Relaxed structures from a DFT study of Si on C's site near the interface of SiO2 on the polar faces of 4H-SiC

They can include metastable forms and reference structures, such as a clean host or a free molecule. Learned potentials proposed many of the starting structures, and made any amorphous part.

A periodic cell (C90H8O63Si121, charge +1, net moment 1 μB), relaxed in r2SCAN:
282
Lattice="11.0972 0 0 -0.4268 11.089 0 -0.8096 0.6209 25.9901" pbc="T T T"
C 4.064 4.638 0.474
C 4.929 1.636 0.612
C 3.173 7.622 0.596
C 10.845 0.105 0.728
C 7.961 1.037 0.7
C 1.884 2.381 0.724
C 7.037 3.893 0.74
C 0.972 5.299 0.702
C 6.165 6.858 0.664
C 8.281 9.017 0.668
C 5.304 9.812 0.747
C 2.315 10.557 0.72
C 10.014 3.048 0.76
C 9.185 6.062 0.791
C 0.179 8.282 0.767
Si 2.755 5.852 1.137
Si 3.626 2.904 1.189
Si 7.039 10.313 1.221
Si 1.452 0.657 1.331
Si 6.597 2.179 1.298
Si 5.741 5.129 1.259
Si 7.856 7.316 1.322
Si 4.883 8.078 1.287
Si 1.89 8.813 1.294
Si 9.982 9.494 1.343
Si 4.032 11.041 1.316
Si 0.605 3.576 1.353
Si 8.739 4.314 1.362
Si -0.225 6.582 1.408
Si 9.632 1.36 1.462
C 3.62 2.91 3.118
C 2.751 5.843 3.102
C 7.045 10.302 3.145
C 1.456 0.665 3.214
C 6.599 2.162 3.187
C 0.62 3.607 3.239
C 8.737 4.356 3.241
C 5.732 5.11 3.17
C 7.877 7.316 3.212
C 4.887 8.06 3.173
C 1.893 8.798 3.185
C 10.001 9.517 3.234
C 4.035 11.034 3.207
C 9.6 1.385 3.304
C -0.223 6.568 3.267
Si 6.2 0.437 3.78
Si 3.164 1.198 3.776
Si 5.311 3.385 3.805
Si 2.34 4.128 3.793
Si 7.44 5.592 3.831
Si 4.45 6.336 3.794
Si 1.494 7.068 3.822
Si 6.593 8.569 3.801
Si 3.599 9.276 3.786
Si 0.619 10.024 3.842
Si 0.207 1.894 3.891
Si 8.3 2.634 3.86
Si 10.447 4.841 3.868
Si 9.582 7.801 3.865
Si 8.729 10.748 3.868
C 6.216 0.431 5.663
C 3.152 1.206 5.67
C 5.315 3.379 5.722
C 2.344 4.129 5.718
C 7.444 5.595 5.733
C 4.456 6.338 5.712
C 1.489 7.071 5.728
C 6.59 8.564 5.717
C 3.596 9.259 5.672
C 0.197 1.895 5.777
C 8.3 2.635 5.751
C 10.446 4.846 5.753
C 9.585 7.805 5.757
C 0.623 10.028 5.752
C 8.727 10.752 5.762
Si 4.039 11.026 6.071
Si 5.733 5.108 6.345
Si 7.866 7.325 6.349
Si 4.887 8.062 6.34
Si 1.478 0.666 6.376
Si 9.575 1.396 6.371
Si 6.591 2.146 6.354
Si 3.616 2.9 6.362
Si 0.642 3.626 6.369
Si 8.733 4.363 6.358
Si 2.761 5.848 6.366
Si -0.219 6.572 6.357
Si 1.9 8.792 6.363
Si 10.012 9.529 6.381
Si 7.017 10.275 6.364
C 8.749 4.373 8.244
C 5.732 5.103 8.241
C -0.226 6.563 8.241
C 7.863 7.332 8.238
Si 4.027 11.051 8.24
C 1.436 0.687 8.286
C 9.563 1.401 8.254
C 6.634 2.182 8.256
C 3.598 2.942 8.283
C 0.648 3.625 8.258
C 2.75 5.859 8.276
C 4.889 8.019 8.261
C 1.854 8.742 8.274
C 10.02 9.534 8.278
C 7.048 10.281 8.282
Si 7.035 3.888 8.845
Si 9.166 6.109 8.834
Si 7.876 0.932 8.937
Si 1.912 2.406 8.943
Si 10.043 3.112 8.857
Si 4.024 4.648 8.926
Si 1.049 5.343 8.916
Si 6.18 6.796 8.899
Si 3.176 7.562 8.938
Si 0.169 8.258 8.91
Si 8.329 9.032 8.914
Si -0.698 11.275 8.917
Si 5.486 9.597 9.047
Si 2.099 10.425 9.023
Si 4.965 1.898 9.063
C 10.051 3.099 10.723
C 6.99 3.857 10.703
C 9.16 6.123 10.687
C 4.035 4.623 10.84
C 1.049 5.346 10.831
C 6.166 6.829 10.8
C 3.189 7.576 10.847
C 0.187 8.291 10.805
C 8.299 9.048 10.811
C -0.677 11.28 10.813
C 7.873 0.929 10.851
C 1.912 2.411 10.853
C 5.335 9.758 10.896
C 2.284 10.511 10.876
C 4.894 1.701 10.953
Si 8.737 4.36 11.131
Si 5.771 5.093 11.419
Si -0.262 6.559 11.423
Si 7.882 7.3 11.415
Si 10.015 9.547 11.424
Si 1.452 0.69 11.459
Si 9.586 1.436 11.483
Si 6.624 2.186 11.515
Si 0.602 3.627 11.48
Si 2.757 5.849 11.484
Si 4.896 8.04 11.523
Si 1.88 8.784 11.478
Si 7.042 10.288 11.495
Si 4.015 11.011 11.5
Si 3.592 2.928 11.557
C 8.738 4.341 12.855
C 1.469 0.686 13.305
C 5.814 5.083 13.299
C -0.289 6.537 13.323
C 7.899 7.275 13.309
C 1.869 8.791 13.341
C 10.015 9.564 13.291
C 6.63 2.184 13.435
C 0.563 3.632 13.433
C 2.778 5.862 13.389
C 4.916 8.051 13.448
C 7.027 10.285 13.369
C 4.017 10.983 13.418
C 9.586 1.459 13.461
C 3.577 2.932 13.506
Si 7.636 5.442 13.831
Si 8.361 2.888 13.93
Si 10.195 4.8 13.884
Si 1.413 7.068 13.942
Si 9.594 7.82 13.88
Si 0.613 10.05 13.928
Si 6.167 0.431 14.003
Si 3.16 1.152 13.998
Si 0.225 1.885 14.034
Si 5.349 3.419 14.008
Si 4.549 6.295 13.966
Si 6.663 8.528 14.004
Si 8.734 10.785 13.972
Si 2.239 4.202 14.083
Si 3.551 9.217 14.073
C 8.724 4.42 15.183
H 1.243 7.129 15.387
O 9.539 7.954 15.508
O 6.035 0.42 15.612
O 2.96 1.023 15.625
O 5.515 3.631 15.635
O 4.786 6.161 15.59
O 6.992 8.567 15.631
O 0.66 10.224 15.57
O 8.74 10.525 15.6
O 0.437 1.678 15.69
O 1.976 4.49 15.691
O 3.321 8.947 15.684
Si 8.49 9.014 16.172
Si 1.531 0.554 16.263
H 8.706 4.465 16.268
Si 5.178 4.916 16.569
H 10.412 1.785 17.129
Si 2.385 5.135 17.135
O 2.434 6.751 17.125
Si 3.077 8.245 17.148
Si 6.217 0.744 17.175
O 7.448 1.78 17.311
O 3.865 4.565 17.439
O 6.265 5.289 17.694
O 8.755 8.965 17.736
O 4.884 1.457 17.77
O 4.546 8.17 17.802
O 1.654 0.426 17.859
O 6.079 10.402 17.89
O 10.009 1.532 17.971
O 2.092 9.114 18.092
O 1.481 4.573 18.349
Si 8.596 2.156 18.39
O 8.71 3.779 18.517
O 8.942 6.483 18.706
Si 5.574 9.062 18.661
Si 8.386 7.986 18.968
Si 1.471 10.329 18.969
O 6.774 8.064 19.072
Si 4.553 2.213 19.172
O 2.989 2.596 19.293
Si 5.882 5.038 19.295
O 5.487 3.482 19.44
Si 8.702 5.077 19.492
O 0.047 10.015 19.648
Si 1.875 3.692 19.671
O 8.137 1.452 19.774
H 4.832 5.932 19.772
O 4.828 9.546 19.993
O 0.526 2.979 20.215
O 7.235 5.228 20.163
O 2.486 10.669 20.204
O 4.961 1.156 20.315
O 9.041 8.583 20.303
O 9.814 4.871 20.637
Si 4.044 10.759 20.692
Si 10.082 9.7 20.825
O 2.43 4.65 20.884
Si 8.657 1.172 21.274
Si -0.521 3.602 21.3
O 9.247 10.998 21.309
O 9.501 2.486 21.724
O 1.043 6.707 21.735
O -0.227 9.046 22.08
O 7.344 0.928 22.208
Si 1.641 5.259 22.168
O 4.513 10.655 22.24
O 0.402 4.228 22.501
Si 0.19 7.646 22.741
Si 5.62 11.52 23.064
O 9.958 6.806 23.184
O 2.525 5.536 23.497
O 5.226 1.577 23.822
O 1.137 7.913 24.035
O 8.831 4.464 24.077
O 4.09 3.703 24.189
O 3.94 8.176 24.241
O 6.683 8.243 24.239
O 2.617 1.581 24.332
O 9.776 2.036 24.294
O 5.088 5.984 24.28
O 2.391 10.111 24.303
O 8.709 10.373 24.298
O 6.16 10.654 24.306
O -0.002 11.231 24.301
Si 9.588 5.881 24.447
Si 3.679 5.183 24.575
Si 4.066 2.208 24.717
Si 2.444 8.556 24.733
Si 5.329 7.508 24.782
Si 7.322 9.663 24.803
Si 1.498 11.314 24.863
Si 9.631 11.623 24.85
Si 8.803 3.123 25.016
O 7.454 2.138 25.296
O -0.097 5.663 25.265
O 8.545 6.764 25.334
H 0.988 3.02 25.619
H 6.266 4.516 25.636
H 4.459 10.444 25.645
H -0.663 8.85 25.662

A periodic cell (C90H8O63Si121, charge +2), relaxed in HSE06:
282
Lattice="11.0972 0 0 -0.4268 11.089 0 -0.8096 0.6209 25.9901" pbc="T T T"
C 4.064 4.636 0.486
C 4.933 1.635 0.629
C 3.171 7.62 0.609
C 7.967 1.042 0.711
C 1.888 2.38 0.745
C 0.971 5.297 0.713
C 6.164 6.858 0.679
C 8.28 9.02 0.682
C 2.318 10.556 0.741
C 10.848 0.106 0.751
C 10.016 3.047 0.786
C 7.039 3.894 0.756
C 9.188 6.062 0.797
C 0.179 8.282 0.785
C 5.307 9.813 0.762
Si 2.755 5.849 1.146
Si 3.63 2.903 1.198
Si 7.043 10.319 1.228
Si 1.454 0.656 1.346
Si 6.601 2.18 1.31
Si 5.74 5.129 1.267
Si 7.858 7.316 1.327
Si 4.883 8.077 1.293
Si 1.891 8.812 1.305
Si 4.035 11.041 1.327
Si 0.609 3.575 1.37
Si 8.742 4.316 1.375
Si -0.224 6.58 1.422
Si 9.982 9.493 1.354
Si 9.635 1.36 1.481
C 3.625 2.909 3.13
C 2.752 5.841 3.113
C 1.459 0.663 3.231
C 6.603 2.164 3.199
C 5.733 5.11 3.181
C 7.879 7.316 3.222
C 4.888 8.059 3.181
C 1.893 8.795 3.197
C 10.002 9.515 3.248
C 7.048 10.303 3.153
C 4.039 11.033 3.223
C 9.603 1.384 3.324
C 0.623 3.605 3.257
C 8.74 4.357 3.255
C -0.221 6.567 3.282
Si 6.207 0.439 3.776
Si 3.167 1.198 3.776
Si 5.314 3.386 3.809
Si 2.344 4.126 3.799
Si 7.441 5.593 3.834
Si 4.451 6.334 3.795
Si 1.496 7.065 3.826
Si 6.595 8.569 3.797
Si 3.599 9.271 3.782
Si 0.62 10.021 3.847
Si 0.211 1.892 3.901
Si 8.304 2.635 3.866
Si 10.449 4.839 3.875
Si 9.583 7.799 3.869
Si 8.731 10.746 3.873
C 6.222 0.436 5.661
C 3.157 1.203 5.679
C 5.319 3.38 5.728
C 2.35 4.124 5.727
C 7.446 5.595 5.739
C 4.456 6.339 5.717
C 1.491 7.067 5.735
C 6.59 8.565 5.718
C 3.593 9.255 5.671
C 0.204 1.89 5.788
C 8.304 2.635 5.759
C 10.45 4.842 5.762
C 9.585 7.803 5.764
C 0.623 10.025 5.76
C 8.726 10.751 5.771
Si 4.053 11.015 6.03
Si 5.734 5.111 6.34
Si 7.866 7.325 6.342
Si 4.887 8.063 6.323
Si 7.014 10.276 6.348
Si 1.484 0.659 6.373
Si 9.579 1.395 6.369
Si 6.595 2.15 6.35
Si 3.624 2.897 6.361
Si 0.648 3.622 6.37
Si 8.737 4.363 6.357
Si 2.763 5.844 6.366
Si -0.217 6.569 6.355
Si 1.897 8.788 6.359
Si 10.01 9.526 6.377
C 8.753 4.375 8.244
C 5.726 5.114 8.238
C -0.227 6.56 8.24
C 7.854 7.341 8.235
Si 3.991 11.098 8.203
C 1.472 0.677 8.286
C 9.576 1.398 8.253
C 6.642 2.192 8.255
C 3.61 2.918 8.284
C 0.656 3.618 8.259
C 2.75 5.847 8.277
C 4.863 8.054 8.253
C 1.845 8.731 8.274
C 10.009 9.539 8.277
C 6.999 10.309 8.275
Si 7.042 3.901 8.843
Si 9.167 6.11 8.83
Si 7.886 0.949 8.946
Si 10.05 3.112 8.856
Si 4.029 4.642 8.931
Si 1.048 5.337 8.918
Si 6.183 6.798 8.904
Si 3.162 7.549 8.945
Si 0.157 8.249 8.912
Si 8.324 9.027 8.919
Si -0.69 11.27 8.922
Si 1.921 2.402 8.951
Si 2.099 10.385 9.049
Si 5.001 1.91 9.093
Si 5.522 9.554 9.079
C 10.053 3.099 10.717
C 6.986 3.859 10.695
C 9.155 6.129 10.678
C 7.875 0.937 10.849
C 4.034 4.62 10.837
C 1.047 5.345 10.827
C 6.158 6.837 10.793
C 3.182 7.573 10.844
C 0.182 8.291 10.801
C 8.29 9.054 10.803
C -0.675 11.281 10.808
C 1.915 2.41 10.852
C 5.324 9.767 10.882
C 2.286 10.505 10.882
C 4.899 1.701 10.961
Si 8.737 4.362 11.115
Si 5.768 5.094 11.415
Si -0.266 6.557 11.42
Si 7.879 7.302 11.411
Si 10.014 9.549 11.419
Si 1.45 0.692 11.459
Si 9.59 1.441 11.486
Si 6.629 2.194 11.525
Si 0.601 3.627 11.481
Si 2.751 5.844 11.484
Si 4.881 8.034 11.526
Si 1.873 8.778 11.485
Si 7.045 10.303 11.494
Si 4.006 11.02 11.514
Si 3.589 2.93 11.566
C 8.737 4.339 12.835
C 1.468 0.686 13.297
C 5.815 5.086 13.286
C -0.292 6.534 13.311
C 7.896 7.274 13.293
C 1.864 8.788 13.339
C 10.011 9.563 13.278
C 6.632 2.189 13.431
C 0.56 3.632 13.424
C 2.777 5.861 13.38
C 4.912 8.055 13.436
C 7.019 10.287 13.358
C 4.015 10.983 13.417
C 9.584 1.459 13.453
C 3.576 2.934 13.504
Si 7.638 5.439 13.814
Si 8.363 2.892 13.918
Si 10.191 4.799 13.867
Si 1.409 7.064 13.937
Si 9.591 7.818 13.867
Si 0.608 10.051 13.921
Si 6.166 0.437 14.005
Si 3.154 1.153 13.998
Si 0.224 1.884 14.03
Si 5.349 3.425 14.005
Si 4.548 6.294 13.958
Si 6.663 8.527 13.99
Si 8.732 10.782 13.963
Si 2.234 4.205 14.081
Si 3.545 9.215 14.075
C 8.725 4.422 15.155
H 1.237 7.12 15.381
O 9.536 7.948 15.488
O 6.04 0.433 15.608
O 2.949 1.016 15.616
O 5.52 3.646 15.621
O 4.794 6.164 15.572
O 6.994 8.561 15.607
O 0.65 10.227 15.554
O 8.735 10.511 15.581
O 0.436 1.676 15.677
O 1.962 4.501 15.679
O 3.315 8.94 15.676
H 8.709 4.467 16.24
Si 8.487 9.002 16.159
Si 1.521 0.55 16.258
Si 5.175 4.923 16.561
H 10.421 1.83 17.144
Si 2.377 5.142 17.125
O 2.429 6.755 17.101
Si 3.067 8.248 17.149
Si 6.217 0.745 17.178
O 7.454 1.767 17.317
O 3.856 4.57 17.411
O 6.252 5.292 17.69
O 8.747 8.943 17.717
O 4.887 1.463 17.765
O 4.53 8.185 17.807
O 1.217 11.501 17.848
O 6.065 10.398 17.878
O 10.011 1.552 17.97
O 2.071 9.108 18.08
O 1.484 4.586 18.343
Si 8.596 2.162 18.396
O 8.695 3.784 18.504
O 8.933 6.478 18.715
Si 5.568 9.067 18.664
Si 8.378 7.98 18.963
Si 1.464 10.321 18.967
O 6.768 8.069 19.062
Si 4.543 2.218 19.165
O 2.982 2.605 19.274
Si 5.87 5.04 19.292
O 5.471 3.486 19.43
Si 8.689 5.071 19.493
Si 1.875 3.701 19.663
O 0.048 10.015 19.657
O 8.151 1.463 19.782
H 4.82 5.935 19.767
O 4.839 9.557 20
O 0.527 2.991 20.203
O 7.222 5.223 20.158
O 2.491 10.658 20.188
O 4.942 1.162 20.307
O 9.037 8.587 20.288
O 9.793 4.848 20.639
Si 4.041 10.764 20.689
Si 10.078 9.692 20.825
O 2.432 4.654 20.876
Si 8.665 1.167 21.279
Si -0.517 3.594 21.296
O 9.238 10.983 21.31
O 9.528 2.465 21.736
O 1.05 6.701 21.748
O -0.239 9.026 22.078
O 7.347 0.932 22.209
Si 1.647 5.251 22.166
O 4.513 10.671 22.236
O 0.409 4.223 22.49
Si 0.194 7.638 22.748
Si 5.625 11.524 23.061
O 9.972 6.795 23.209
O 2.53 5.513 23.499
O 5.233 1.571 23.838
O 1.143 7.915 24.039
O 8.831 4.464 24.113
O 4.108 3.701 24.215
O 9.772 2.036 24.322
O 5.085 5.987 24.299
O 3.94 8.178 24.263
O 6.685 8.242 24.267
O 2.39 10.113 24.327
O 8.714 10.374 24.329
O 6.166 10.653 24.302
O 0 11.24 24.329
O 2.624 1.581 24.356
Si 9.593 5.878 24.469
Si 3.682 5.179 24.581
Si 4.076 2.205 24.728
Si 2.443 8.556 24.743
Si 5.327 7.51 24.795
Si 7.321 9.666 24.813
Si 1.502 11.318 24.881
Si 9.633 11.626 24.872
Si 8.805 3.122 25.042
O 7.458 2.14 25.333
O -0.1 5.66 25.298
O 8.558 6.764 25.36
H 0.99 3.015 25.64
H 6.267 4.519 25.652
H -0.664 8.851 25.682
H 4.464 10.447 25.659

A periodic cell (C90H8O63Si121, charge +1, net moment 1 μB), relaxed in HSE06:
282
Lattice="11.0972 0 0 -0.4268 11.089 0 -0.8096 0.6209 25.9901" pbc="T T T"
C 4.063 4.638 0.489
C 4.933 1.636 0.632
C 3.17 7.622 0.613
C 7.966 1.044 0.715
C 1.886 2.381 0.747
C 0.97 5.298 0.717
C 6.162 6.859 0.684
C 8.278 9.022 0.686
C 2.317 10.559 0.744
C 10.846 0.108 0.754
C 10.015 3.049 0.788
C 7.038 3.895 0.76
C 9.187 6.064 0.8
C 0.178 8.284 0.788
C 5.306 9.815 0.765
Si 3.628 2.904 1.207
Si 2.753 5.851 1.155
Si 7.041 10.32 1.239
Si 6.6 2.181 1.319
Si 5.739 5.13 1.276
Si 7.857 7.318 1.335
Si 4.882 8.079 1.303
Si 1.89 8.814 1.314
Si 4.034 11.043 1.336
Si 1.453 0.659 1.355
Si 0.608 3.577 1.377
Si 8.74 4.318 1.382
Si -0.225 6.582 1.428
Si 9.981 9.495 1.362
Si 9.633 1.362 1.487
C 3.622 2.91 3.133
C 2.751 5.843 3.115
C 1.457 0.665 3.233
C 6.601 2.164 3.204
C 5.731 5.11 3.184
C 7.878 7.317 3.224
C 4.887 8.061 3.186
C 1.894 8.798 3.201
C 7.046 10.304 3.158
C 4.037 11.035 3.225
C 9.601 1.386 3.326
C 0.621 3.607 3.259
C 8.738 4.358 3.257
C -0.222 6.569 3.284
C 10.001 9.517 3.25
Si 6.203 0.438 3.791
Si 3.166 1.199 3.79
Si 5.311 3.386 3.818
Si 2.342 4.128 3.807
Si 7.439 5.594 3.842
Si 4.45 6.336 3.804
Si 1.495 7.068 3.834
Si 6.594 8.57 3.809
Si 3.599 9.275 3.797
Si 0.209 1.894 3.908
Si 8.301 2.635 3.874
Si 10.447 4.841 3.882
Si 9.582 7.801 3.877
Si 0.62 10.024 3.857
Si 8.73 10.748 3.882
C 6.219 0.432 5.669
C 3.155 1.205 5.682
C 5.315 3.379 5.73
C 2.346 4.128 5.728
C 7.444 5.596 5.74
C 4.456 6.339 5.719
C 1.49 7.071 5.736
C 6.59 8.565 5.723
C 3.596 9.258 5.679
C 0.199 1.894 5.79
C 8.3 2.636 5.761
C 10.447 4.845 5.763
C 9.585 7.805 5.766
C 0.624 10.028 5.762
C 8.727 10.752 5.772
Si 4.046 11.023 6.066
Si 5.732 5.109 6.348
Si 4.888 8.062 6.342
Si 1.48 0.665 6.384
Si 9.575 1.396 6.376
Si 6.591 2.146 6.36
Si 3.618 2.899 6.37
Si 0.644 3.626 6.375
Si 8.734 4.364 6.363
Si 2.762 5.848 6.373
Si -0.218 6.572 6.361
Si 7.866 7.326 6.352
Si 1.9 8.792 6.369
Si 10.013 9.529 6.387
Si 7.017 10.275 6.367
C 8.75 4.373 8.246
C 5.73 5.104 8.241
C -0.226 6.563 8.242
C 7.861 7.334 8.238
Si 4.021 11.062 8.236
C 1.441 0.683 8.291
C 9.563 1.399 8.256
C 6.634 2.182 8.258
C 3.6 2.939 8.286
C 0.65 3.624 8.259
C 2.75 5.859 8.278
C 4.885 8.023 8.26
C 1.853 8.74 8.276
C 10.019 9.534 8.28
C 7.04 10.285 8.282
Si 7.034 3.89 8.84
Si 9.166 6.111 8.828
Si 7.875 0.936 8.938
Si 1.913 2.405 8.945
Si 10.045 3.111 8.854
Si 4.023 4.648 8.925
Si 1.049 5.343 8.915
Si 6.179 6.796 8.896
Si 3.173 7.562 8.937
Si 0.168 8.258 8.908
Si 8.328 9.033 8.912
Si -0.698 11.276 8.916
Si 2.097 10.418 9.029
Si 4.97 1.905 9.071
Si 5.496 9.584 9.05
C 10.053 3.096 10.716
C 6.987 3.855 10.694
C 9.159 6.124 10.678
C 7.872 0.931 10.847
C 4.034 4.622 10.835
C 1.049 5.344 10.826
C 6.163 6.831 10.793
C 3.187 7.575 10.842
C 0.186 8.29 10.8
C 8.296 9.049 10.804
C -0.678 11.28 10.808
C 1.912 2.41 10.85
C 5.33 9.761 10.888
C 2.284 10.51 10.876
C 4.893 1.701 10.954
Si 8.736 4.359 11.11
Si 5.77 5.093 11.408
Si -0.263 6.558 11.413
Si 7.882 7.299 11.403
Si 10.014 9.545 11.413
Si 1.45 0.689 11.452
Si 9.586 1.435 11.477
Si 6.624 2.187 11.51
Si 0.601 3.625 11.474
Si 2.756 5.847 11.476
Si 4.893 8.039 11.515
Si 1.878 8.782 11.472
Si 7.042 10.29 11.485
Si 4.012 11.012 11.496
Si 3.591 2.928 11.554
C 8.738 4.338 12.831
C 1.467 0.686 13.295
C 5.816 5.083 13.284
C -0.289 6.533 13.308
C 7.898 7.271 13.292
C 1.868 8.788 13.332
C 10.014 9.562 13.277
C 6.631 2.185 13.424
C 0.56 3.631 13.423
C 2.779 5.861 13.376
C 4.915 8.051 13.436
C 7.024 10.284 13.357
C 4.016 10.982 13.413
C 9.583 1.458 13.45
C 3.575 2.933 13.499
Si 7.638 5.438 13.808
Si 8.362 2.889 13.908
Si 10.192 4.797 13.861
Si 4.55 6.294 13.95
Si 1.412 7.064 13.927
Si 9.593 7.816 13.86
Si 0.611 10.049 13.913
Si 6.167 0.432 13.994
Si 3.156 1.151 13.988
Si 0.222 1.882 14.023
Si 5.349 3.421 13.994
Si 6.665 8.525 13.984
Si 8.733 10.779 13.957
Si 2.237 4.203 14.071
Si 3.549 9.214 14.063
C 8.725 4.419 15.15
H 1.241 7.121 15.373
O 9.54 7.944 15.486
O 6.044 0.432 15.602
O 2.95 1.02 15.611
O 5.517 3.638 15.616
O 4.79 6.16 15.57
O 6.997 8.559 15.607
O 0.656 10.222 15.551
O 8.741 10.511 15.58
O 0.431 1.671 15.676
O 1.971 4.497 15.676
O 3.319 8.941 15.672
Si 8.491 9.001 16.148
Si 1.524 0.549 16.246
H 8.709 4.464 16.235
Si 5.176 4.918 16.55
H 10.408 1.797 17.117
Si 2.384 5.14 17.117
O 2.434 6.754 17.104
Si 3.07 8.248 17.137
Si 6.216 0.746 17.167
O 7.452 1.769 17.319
O 3.862 4.569 17.415
O 6.255 5.285 17.683
O 8.751 8.942 17.711
O 4.887 1.465 17.761
O 4.53 8.186 17.806
O 1.22 11.498 17.84
O 6.064 10.403 17.879
O 10.013 1.552 17.962
O 2.074 9.103 18.077
O 1.489 4.588 18.34
Si 8.598 2.16 18.39
O 8.698 3.782 18.508
O 8.935 6.477 18.715
Si 5.569 9.069 18.658
Si 8.38 7.982 18.954
Si 1.468 10.32 18.957
O 6.771 8.072 19.059
Si 4.544 2.218 19.159
O 2.982 2.604 19.276
Si 5.869 5.038 19.281
O 5.471 3.486 19.432
Si 8.687 5.07 19.492
Si 1.877 3.705 19.659
O 0.054 10.016 19.656
O 8.158 1.461 19.78
H 4.821 5.936 19.756
O 4.845 9.556 19.999
O 0.527 2.996 20.198
O 7.218 5.224 20.152
O 2.496 10.657 20.181
O 4.945 1.161 20.301
O 9.04 8.587 20.28
O 9.788 4.848 20.642
Si 4.045 10.763 20.684
Si 10.082 9.69 20.821
O 2.433 4.654 20.876
Si 8.667 1.165 21.277
Si -0.517 3.595 21.294
O 9.24 10.979 21.309
O 9.532 2.462 21.733
O 1.049 6.698 21.75
O -0.238 9.021 22.075
O 7.347 0.933 22.205
Si 1.649 5.249 22.168
O 4.515 10.674 22.231
O 0.41 4.22 22.488
Si 0.194 7.636 22.752
Si 5.625 11.527 23.062
O 9.972 6.794 23.211
O 2.53 5.51 23.5
O 5.231 1.574 23.834
O 1.146 7.915 24.038
O 8.833 4.463 24.114
O 4.108 3.702 24.217
O 9.768 2.036 24.323
O 5.081 5.991 24.3
O 3.938 8.182 24.266
O 6.68 8.246 24.27
O 2.384 10.113 24.328
O 8.712 10.377 24.331
O 6.166 10.655 24.299
O -0.001 11.245 24.33
O 2.626 1.581 24.357
Si 9.592 5.878 24.475
Si 3.681 5.179 24.59
Si 4.076 2.206 24.735
Si 5.324 7.512 24.804
Si 2.442 8.559 24.751
Si 7.319 9.669 24.821
Si 1.5 11.32 24.889
Si 9.631 11.627 24.879
Si 8.803 3.122 25.049
O 7.456 2.141 25.335
O -0.1 5.665 25.299
O 8.553 6.762 25.36
H 0.989 3.016 25.643
H 6.265 4.519 25.656
H -0.664 8.854 25.685
H 4.463 10.448 25.662
